Relaxed surfaces of Cs4Zn2SnPb (Pmmn)

Miller indices refer to the conventional cell with roughly a = 12.2 Å, b = 7.1 Å, c = 8.4 Å. A slab's termination, or an adsorbate's site, needn't be the most stable one. Unless it was free, the lattice is the bulk crystal's, which may come from another functional.

A (100) slab (8 Cs, 2 Pb, 2 Sn and 4 Zn atoms), relaxed in r2SCAN:
16
Lattice="7.1219 0 0 0 8.2818 0 0 0 26.4492" pbc="T T F"
Cs 5.341 4.466 8.175
Cs 1.78 7.923 8.188
Pb 5.341 0.152 10.141
Sn 1.78 3.989 10.17
Zn 0.024 2.091 10.335
Zn 3.537 2.091 10.335
Cs 5.341 4.933 12.214
Cs 1.78 7.47 12.223
Cs 5.341 0.812 14.227
Cs 1.78 3.348 14.236
Zn 3.584 6.191 16.114
Zn 7.098 6.191 16.114
Sn 5.341 4.293 16.279
Pb 1.78 8.13 16.308
Cs 5.341 0.359 18.261
Cs 1.78 3.815 18.274

A (101) slab (16 Cs, 4 Pb, 4 Sn and 8 Zn atoms), relaxed in r2SCAN with the first 12 atoms held:
32
Lattice="7.1219 0 0 0 14.6869 0 0 0 30.0415" pbc="T T F"
Cs 5.341 1.551 12.775
Cs 5.341 8.886 12.787
Pb 1.78 6.746 13.179
Sn 1.78 14.093 13.184
Cs 1.78 3.062 15.012
Cs 5.341 5.601 15.03
Cs 1.78 10.42 15.008
Cs 5.341 12.931 15.033
Pb 5.341 1.917 16.862
Sn 5.341 9.257 16.857
Cs 1.78 7.112 17.267
Cs 1.78 14.464 17.255
Cs 5.341 0.485 8.486
Cs 5.341 7.757 8.534
Pb 5.341 11.734 10.137
Sn 5.341 4.357 10.152
Cs 1.78 10.161 10.243
Cs 1.78 2.732 10.298
Zn 0.007 5.649 11.538
Zn 3.554 5.649 11.538
Zn 0.04 13.06 11.565
Zn 3.521 13.06 11.565
Zn 3.568 3.014 18.504
Zn 7.115 3.014 18.504
Zn 3.601 10.291 18.476
Zn 7.082 10.291 18.476
Cs 5.341 5.931 19.744
Cs 5.341 13.189 19.798
Sn 1.78 4.307 19.889
Pb 1.78 11.616 19.905
Cs 1.78 0.907 21.507
Cs 1.78 8.178 21.556

A (201) slab (24 Cs, 6 Pb, 6 Sn and 12 Zn atoms), relaxed in r2SCAN with the first 34 atoms held:
48
Lattice="7.1219 0 0 0 20.5297 0 0 0 35.1385" pbc="T T F"
Pb 1.78 4.762 12.582
Pb 5.341 15.284 12.77
Cs 1.78 8.835 13.083
Cs 1.78 13.397 13.854
Zn 0.017 16.848 13.916
Zn 3.544 16.848 13.916
Cs 5.341 20.259 13.932
Cs 5.341 4.299 14.708
Sn 1.78 18.373 15.032
Sn 5.341 8.355 15.213
Cs 1.78 1.899 15.537
Cs 1.78 6.469 16.314
Zn 3.578 9.879 16.33
Zn 7.105 9.879 16.33
Cs 5.341 13.331 16.392
Cs 5.341 17.893 17.163
Pb 1.78 11.444 17.475
Pb 5.341 1.436 17.663
Cs 1.78 15.517 17.976
Cs 1.78 20.079 18.747
Zn 0.017 3 18.809
Zn 3.544 3 18.809
Cs 5.341 6.411 18.825
Cs 5.341 10.981 19.601
Sn 1.78 4.525 19.925
Sn 5.341 15.037 20.106
Cs 1.78 8.581 20.43
Cs 1.78 13.151 21.207
Zn 3.578 16.561 21.223
Zn 7.105 16.561 21.223
Cs 5.341 20.013 21.285
Cs 5.341 4.045 22.056
Pb 1.78 18.126 22.368
Pb 5.341 8.118 22.556
Cs 1.78 3.312 8.56
Sn 5.341 1.763 10.258
Cs 1.78 16.18 10.777
Cs 5.341 6.466 11.366
Cs 1.78 20.429 11.394
Zn 3.667 3.156 11.61
Zn 7.016 3.156 11.61
Zn 0.106 9.723 23.528
Zn 3.455 9.723 23.528
Cs 5.341 12.981 23.745
Cs 1.78 6.414 23.772
Cs 5.341 17.229 24.361
Sn 1.78 11.116 24.88
Cs 5.341 9.567 26.579

A (301) slab (24 Cs, 6 Pb, 6 Sn and 12 Zn atoms), relaxed in r2SCAN with the first 16 atoms held:
48
Lattice="7.1219 0 0 0 27.648 0 0 0 25.3286" pbc="T T F"
Sn 5.341 9.971 11.823
Pb 5.341 23.8 11.826
Cs 5.341 5.89 12.044
Cs 5.341 1.254 12.088
Cs 5.341 15.077 12.103
Cs 5.341 19.703 12.054
Zn 3.578 11.669 12.652
Zn 7.105 11.669 12.652
Zn 0.017 25.543 12.676
Zn 3.544 25.543 12.676
Cs 1.78 8.309 13.24
Cs 1.78 22.135 13.226
Cs 1.78 3.674 13.285
Cs 1.78 17.509 13.275
Pb 1.78 13.411 13.503
Sn 1.78 27.241 13.505
Cs 1.78 16.634 6.537
Cs 5.341 6.418 7.327
Cs 5.341 20.651 7.973
Pb 5.341 16.445 8.169
Sn 5.341 2.486 8.486
Cs 5.341 26.286 8.558
Cs 5.341 12.683 8.854
Cs 1.78 1.031 9.274
Zn 0.074 4.104 9.281
Zn 3.487 4.104 9.281
Zn 0.09 17.848 9.408
Zn 3.471 17.848 9.408
Cs 1.78 9.823 9.718
Cs 1.78 23.56 9.724
Pb 1.78 6.023 9.856
Sn 1.78 19.743 9.898
Sn 5.341 17.468 15.43
Pb 5.341 3.541 15.473
Cs 5.341 13.652 15.604
Cs 5.341 27.389 15.61
Zn 3.651 19.364 15.921
Zn 7.032 19.364 15.921
Zn 3.635 5.46 16.048
Zn 7.048 5.46 16.048
Cs 5.341 8.533 16.055
Cs 1.78 24.529 16.474
Sn 1.78 7.078 16.842
Cs 1.78 10.926 16.771
Pb 1.78 20.767 17.159
Cs 1.78 16.56 17.356
Cs 1.78 3.146 18.002
Cs 5.341 20.578 18.791
